Relaxed structures from a DFT study of Y on In's site at the I2 stacking fault on (0001) in InN (P63mc)

They can include metastable forms and reference structures, such as a clean host or a free molecule. Learned potentials proposed many of the starting structures, and made any amorphous part.

A guest at one site (In95N96Y), relaxed in r2SCAN:
192
Lattice="10.6427 -6.1446 0 0 12.2892 0 -1.7738 -1.0241 22.9259" pbc="T T T"
N 5.32 -3.071 2.151
N 8.866 -3.071 2.151
N 0 0.001 2.196
N 3.549 0.003 2.151
N 7.095 0.001 2.157
N 1.776 3.074 2.151
N 5.322 3.074 2.151
N 8.87 3.071 2.151
N 0 6.145 2.151
N 3.547 6.146 2.157
N 7.093 6.147 2.151
N 1.773 9.216 2.151
In 3.546 -2.046 2.843
In 7.093 -2.047 2.849
In 5.322 1.027 2.849
In 8.87 1.024 2.849
In 0 4.096 2.843
In 3.549 4.097 2.849
In 7.096 4.098 2.843
In 1.773 7.168 2.849
In 5.32 7.171 2.849
In 8.864 -5.117 2.864
In 1.778 1.028 2.864
In 0 10.237 2.864
N 8.863 -5.117 5.028
N 3.546 -2.047 5.013
N 7.094 -2.047 5.016
N 1.779 1.028 5.028
N 5.322 1.026 5.016
N 8.869 1.024 5.016
N 0 4.096 5.013
N 3.548 4.098 5.016
N 7.096 4.098 5.013
N 1.773 7.169 5.016
N 5.32 7.17 5.016
N 0 10.236 5.028
In 5.32 -3.071 5.709
In 8.868 -3.068 5.713
In 0 0.001 5.704
In 3.551 0 5.713
In 7.095 0.001 5.709
In 1.774 3.077 5.713
In 5.322 3.074 5.709
In 8.866 3.071 5.714
In 0 6.144 5.709
In 3.547 6.146 5.709
In 7.092 6.144 5.714
In 1.776 9.216 5.713
N 5.321 -3.071 7.877
N 8.869 -3.07 7.88
N 0 0.001 7.874
N 3.549 0 7.88
N 7.095 0 7.877
N 1.774 3.075 7.88
N 5.322 3.073 7.877
N 8.867 3.073 7.88
N 0 6.145 7.877
N 3.547 6.146 7.877
N 7.094 6.145 7.88
N 1.775 9.217 7.88
In 8.869 -5.12 8.572
In 3.548 -2.047 8.575
In 7.094 -2.048 8.574
In 1.773 1.025 8.571
In 5.323 1.025 8.574
In 8.869 1.024 8.574
In 0 4.097 8.575
In 3.549 4.098 8.574
In 7.094 4.097 8.577
In 1.773 7.169 8.574
In 5.321 7.17 8.574
In 0 10.243 8.572
N 8.869 -5.12 10.746
N 3.547 -2.046 10.748
N 7.094 -2.049 10.747
N 1.774 1.025 10.745
N 5.323 1.026 10.747
N 8.869 1.024 10.747
N 0 4.096 10.748
N 3.549 4.098 10.747
N 7.095 4.097 10.749
N 1.772 7.17 10.747
N 5.321 7.17 10.747
N -0.001 10.242 10.746
In 7.095 -4.097 11.45
In 1.772 -1.022 11.45
In 5.321 -1.023 11.448
In 8.869 -1.024 11.447
In 0 2.047 11.45
In 3.548 2.049 11.446
In 1.774 5.121 11.448
In -0.001 8.194 11.45
In 3.547 8.194 11.447
In 7.096 2.049 11.451
In 5.322 5.122 11.451
In 8.869 5.122 11.451
N 7.095 -4.098 13.624
N 1.771 -1.022 13.623
N 5.321 -1.023 13.62
N 8.869 -1.024 13.619
N 0 2.046 13.623
N 3.548 2.049 13.618
N 7.097 2.05 13.625
N 1.774 5.121 13.62
N 5.323 5.123 13.625
N 8.869 5.121 13.624
N -0.002 8.195 13.624
N 3.547 8.194 13.619
In 5.32 -3.072 14.318
In 8.869 -3.071 14.318
In -0.003 -0.001 14.329
In 3.547 0.002 14.318
In 7.095 0 14.319
In 1.774 3.073 14.318
In 5.321 3.073 14.318
In 8.869 3.076 14.329
In -0.001 6.145 14.318
In 3.547 6.146 14.319
In 7.097 6.144 14.329
In 1.774 9.218 14.318
N 5.319 -3.071 16.485
N 8.869 -3.07 16.484
N -0.004 -0.001 16.499
N 3.549 0.003 16.484
N 7.096 -0.001 16.485
N 1.776 3.073 16.484
N 5.319 3.072 16.484
N 8.869 3.077 16.499
N -0.001 6.144 16.485
N 3.546 6.147 16.485
N 7.098 6.143 16.499
N 1.775 9.217 16.484
In 7.095 -4.091 17.177
In 1.778 -1.025 17.177
In 5.321 -1.023 17.178
In 8.869 -1.023 17.182
In 3.547 2.049 17.182
In 7.091 2.047 17.177
In 0 2.054 17.177
In 1.774 5.121 17.178
In 5.317 5.119 17.177
In 8.869 5.121 17.21
In 0.004 8.191 17.177
In 3.547 8.194 17.182
N 7.092 -4.083 19.341
N 1.786 -1.027 19.341
N 5.321 -1.023 19.344
N 8.869 -1.024 19.349
N 3.548 2.05 19.349
N 7.086 2.041 19.341
N 0.003 2.062 19.341
N 1.774 5.122 19.344
N 5.309 5.118 19.341
N 0.009 8.185 19.341
N 3.546 8.195 19.349
N 8.869 5.122 19.394
In 5.317 -3.067 20.043
In 8.869 -3.072 20.045
In 0.028 0.017 20.032
In 3.553 0.003 20.043
In 7.094 -0.005 20.043
In 8.869 3.041 20.032
In 1.778 3.078 20.043
In 5.322 3.074 20.045
In 0.001 6.14 20.043
In 3.541 6.147 20.043
In 7.067 6.162 20.032
In 1.773 9.218 20.045
N 5.303 -3.058 22.21
N 8.869 -3.079 22.215
N 0.069 0.041 22.191
N 3.568 0.01 22.21
N 7.092 -0.021 22.21
N 8.869 2.993 22.191
N 1.791 3.087 22.21
N 5.328 3.078 22.215
N 0.003 6.124 22.21
N 3.527 6.154 22.21
N 7.025 6.186 22.191
N 1.766 9.222 22.215
In 3.541 -4.092 22.908
In 7.071 -4.076 22.905
In 1.802 -1.012 22.905
In 5.321 -1.023 22.915
In 8.869 -1.03 22.908
In 7.09 2.019 22.905
In 0.024 2.068 22.905
In 3.554 2.053 22.908
In 1.773 5.122 22.915
In 5.292 5.133 22.905
Y 8.869 5.122 22.876
In 0.004 8.164 22.905
